Relaxed surfaces of Sr3GaN3 (P63/m)

Miller indices refer to the conventional cell with roughly a = 7.6 Å, c = 5.4 Å. A slab's termination, or an adsorbate's site, needn't be the most stable one. Unless it was free, the lattice is the bulk crystal's, which may come from another functional.

A (0001) slab with O added as an adsorbate (Ga4N12OSr12), relaxed in r2SCAN+rVV10 with the first 14 atoms held:
29
Lattice="7.5351 0 0 -3.7676 6.5256 0 0 0 23.4824" pbc="T T F"
Ga 0 4.35 6.372
Sr 2.37 0.425 6.497
Sr 5.982 1.839 6.497
N 0.874 2.646 6.526
Sr 2.951 4.261 6.497
N -1.913 4.446 6.526
N 1.039 5.959 6.526
N 2.658 0.623 9.119
N 5.666 1.99 9.119
Ga 3.768 2.175 9.098
N 2.978 3.912 9.119
Sr 0.803 2.356 9.151
Sr -2.129 4.652 9.151
Sr 1.326 6.043 9.151
Sr 5.906 1.871 11.797
N 0.787 2.645 11.844
Sr 2.976 4.156 11.798
Ga 0.008 4.379 11.85
Sr 2.393 0.488 11.915
N -1.888 4.524 11.851
N 1.147 5.908 11.86
O 1.512 0.407 14.262
N 2.895 3.8 14.449
Sr 1.538 6.071 14.448
N 2.971 0.389 14.531
N 5.675 2.045 14.467
Sr 0.65 2.475 14.487
Sr -2.223 4.607 14.494
Ga 3.798 2.155 14.638

A (0001) slab with O added as an adsorbate (Ga4N12OSr12), relaxed in r2SCAN+rVV10 with the first 14 atoms held:
29
Lattice="7.5351 0 0 -3.7676 6.5256 0 0 0 23.4824" pbc="T T F"
Ga 0 4.35 6.372
Sr 2.37 0.425 6.497
Sr 5.982 1.839 6.497
N 0.874 2.646 6.526
Sr 2.951 4.261 6.497
N -1.913 4.446 6.526
N 1.039 5.959 6.526
N 2.658 0.623 9.119
N 5.666 1.99 9.119
Ga 3.768 2.175 9.098
N 2.978 3.912 9.119
Sr 0.803 2.356 9.151
Sr -2.129 4.652 9.151
Sr 1.326 6.043 9.151
Sr 2.452 0.483 11.821
Sr 5.906 1.868 11.839
Sr 2.978 4.17 11.817
N -1.881 4.545 11.837
N 0.799 2.604 11.876
Ga 0.015 4.348 11.889
N 1.106 5.909 11.868
N 2.906 3.842 14.402
N 5.706 2.083 14.469
Sr 0.792 2.339 14.526
Sr -2.189 4.663 14.478
Sr 1.594 6.054 14.519
N 2.637 0.65 14.6
Ga 3.826 2.207 14.623
O -0.55 6.062 15.394

A (0001) slab with O added as an adsorbate (Ga4N12OSr12, net moment 2 μB), relaxed in r2SCAN+rVV10 with the first 14 atoms held:
29
Lattice="7.5351 0 0 -3.7676 6.5256 0 0 0 23.4824" pbc="T T F"
Ga 0 4.35 6.372
Sr 2.37 0.425 6.497
Sr 5.982 1.839 6.497
N 0.874 2.646 6.526
Sr 2.951 4.261 6.497
N -1.913 4.446 6.526
N 1.039 5.959 6.526
N 2.658 0.623 9.119
N 5.666 1.99 9.119
Ga 3.768 2.175 9.098
N 2.978 3.912 9.119
Sr 0.803 2.356 9.151
Sr -2.129 4.652 9.151
Sr 1.326 6.043 9.151
Sr 2.414 0.485 11.813
Sr 5.906 1.85 11.812
N 0.793 2.615 11.832
Sr 2.982 4.19 11.81
N -1.899 4.532 11.832
N 1.106 5.903 11.826
Ga 0 4.35 11.869
N 2.68 0.665 14.376
N 5.616 2.016 14.366
N 2.993 3.876 14.373
Ga 3.767 2.18 14.565
Sr 0.673 2.396 14.584
Sr -2.035 4.746 14.594
Sr 1.373 5.934 14.563
O 0.015 4.37 15.453

A (0001) slab with O added as an adsorbate (Ga4N12OSr12, net moment 2 μB), relaxed in r2SCAN+rVV10 with the first 14 atoms held:
29
Lattice="7.5351 0 0 -3.7676 6.5256 0 0 0 23.4824" pbc="T T F"
Ga 0 4.35 6.372
Sr 2.37 0.425 6.497
Sr 5.982 1.839 6.497
N 0.874 2.646 6.526
Sr 2.951 4.261 6.497
N -1.913 4.446 6.526
N 1.039 5.959 6.526
N 2.658 0.623 9.119
N 5.666 1.99 9.119
Ga 3.768 2.175 9.098
N 2.978 3.912 9.119
Sr 0.803 2.356 9.151
Sr -2.129 4.652 9.151
Sr 1.326 6.043 9.151
Sr 6.005 1.696 11.848
Ga 0 4.337 11.845
N -1.876 4.367 11.829
Sr 3.028 4.352 11.832
N 0.966 5.935 11.758
Sr 2.24 0.44 11.883
N 0.906 2.691 11.867
O 3.702 6.481 13.224
Sr 1.523 6.074 14.305
Sr 0.603 1.98 14.405
Sr -2.381 4.864 14.355
N 2.791 0.468 14.528
N 5.537 2.216 14.494
N 2.661 3.7 14.456
Ga 3.672 2.101 14.64

A (0001) slab with S added as an adsorbate (Ga4N12SSr12), relaxed in r2SCAN+rVV10 with the first 14 atoms held:
29
Lattice="7.5351 0 0 -3.7676 6.5256 0 0 0 23.4824" pbc="T T F"
Ga 0 4.35 6.372
Sr 2.37 0.425 6.497
Sr 5.982 1.839 6.497
N 0.874 2.646 6.526
Sr 2.951 4.261 6.497
N -1.913 4.446 6.526
N 1.039 5.959 6.526
N 2.658 0.623 9.119
N 5.666 1.99 9.119
Ga 3.768 2.175 9.098
N 2.978 3.912 9.119
Sr 0.803 2.356 9.151
Sr -2.129 4.652 9.151
Sr 1.326 6.043 9.151
Sr 2.458 0.492 11.809
Sr 5.922 1.855 11.829
Sr 2.964 4.188 11.827
N -1.89 4.545 11.85
N 0.801 2.612 11.883
Ga 0.007 4.35 11.898
N 1.111 5.908 11.88
N 2.726 0.591 14.304
N 5.69 2.053 14.419
N 2.893 3.875 14.429
Ga 3.824 2.246 14.542
Sr -2.203 4.678 14.488
Sr 0.794 2.26 14.58
Sr 1.408 6.073 14.59
S 2.641 0.288 16.098
